Relaxed structures: Os(0001) on La2SiO5(−101) (X1 oxyorthosilicate structure)

The metal film is strained to fit the substrate, and the learned potential PET-MAD placed it. DFT then relaxed the substrate's upper half and the film's two nearest planes, with the rest of the film rigid.

The substrate's slab alone (16 La, 40 O and 8 Si atoms), relaxed in r2SCAN+rVV10:
64
Lattice="0 7.4629 0 -9.7047 0 0 0 0 31.2111" pbc="T T F"
O -1.15 0.617 5.5
O -4.599 3.894 5.762
O -7.136 2.738 5.928
O -2.465 5.598 6.047
O -7.154 6.543 6.165
La -8.573 0.905 6.425
La -2.511 2.685 6.361
Si -1.699 6.926 6.542
Si -5.698 3.066 6.633
La -4.842 6.151 6.825
La -8.412 4.7 6.858
O -0.263 2.878 7.126
O -4.922 1.775 7.206
O -0.341 6.518 7.402
O -2.771 0.322 7.454
O -6.142 4.211 7.765
O -2.663 3.203 8.635
O -8.469 0.986 8.927
O -6.057 7.144 8.937
O -3.936 5.603 9.116
O -8.627 4.664 9.195
La -3.975 1.091 9.443
La -0.358 2.798 9.576
Si -3.194 4.317 9.734
Si -7.126 0.577 9.789
La -0.274 6.537 9.946
La -6.351 4.889 10.086
O -1.666 0.945 10.34
O -6.379 1.868 10.385
O -4.241 3.455 10.637
O -1.83 4.703 10.556
O -7.688 6.955 10.896
O -4.089 0.476 11.825
O -7.572 3.997 12.092
O -0.278 2.757 12.171
O -5.435 5.586 12.337
O -0.44 6.51 12.378
La -5.459 2.565 12.633
La -1.827 0.919 12.777
Si -4.678 6.872 12.933
Si -8.62 3.138 12.997
La -1.748 4.66 13.149
La -7.837 6.366 13.277
O -3.185 2.792 13.524
O -7.882 1.849 13.611
O -5.749 0.316 13.773
O -3.345 6.458 13.808
O -9.149 4.252 14.097
O -5.667 3.244 14.95
O -1.767 0.939 15.321
O -9.047 7.122 15.27
O -6.887 5.681 15.511
O -1.838 4.575 15.602
La -6.971 1.304 15.894
La -3.399 2.756 15.861
Si -6.112 4.388 16.082
Si -0.411 0.525 16.181
La -3.242 6.553 16.301
La -9.305 4.769 16.373
O -4.661 0.915 16.554
O -9.342 1.847 16.677
O -4.676 4.715 16.789
O -7.208 3.557 16.953
O -0.965 6.842 17.226

The strained film alone (44 Os atoms), relaxed in r2SCAN+rVV10:
44
Lattice="0 7.4629 0 -9.7047 0 0 0 0 31.2111" pbc="T T F"
Os -8.166 0.471 19.286
Os -1.108 1.15 19.286
Os -3.755 1.828 19.286
Os -6.402 2.507 19.286
Os -9.048 3.185 19.286
Os -1.99 3.864 19.286
Os -4.637 4.542 19.286
Os -7.284 5.221 19.286
Os -0.226 5.899 19.286
Os -2.873 6.577 19.286
Os -5.519 7.256 19.286
Os -4.028 0.247 21.36
Os -6.675 0.925 21.36
Os -9.321 1.604 21.36
Os -2.263 2.282 21.36
Os -4.91 2.961 21.36
Os -7.557 3.639 21.36
Os -0.499 4.318 21.36
Os -3.146 4.996 21.36
Os -5.792 5.675 21.36
Os -8.439 6.353 21.36
Os -1.381 7.032 21.36
Os -8.175 0.47 23.49
Os -1.116 1.148 23.49
Os -3.763 1.827 23.49
Os -6.41 2.505 23.49
Os -9.057 3.184 23.49
Os -1.999 3.862 23.49
Os -4.646 4.541 23.49
Os -7.292 5.219 23.49
Os -0.234 5.898 23.49
Os -2.881 6.576 23.49
Os -5.528 7.255 23.49
Os -4.057 0.244 25.646
Os -6.704 0.922 25.646
Os -9.351 1.601 25.646
Os -2.293 2.279 25.646
Os -4.94 2.958 25.646
Os -7.586 3.636 25.646
Os -0.528 4.315 25.646
Os -3.175 4.993 25.646
Os -5.822 5.671 25.646
Os -8.469 6.35 25.646
Os -1.411 7.028 25.646
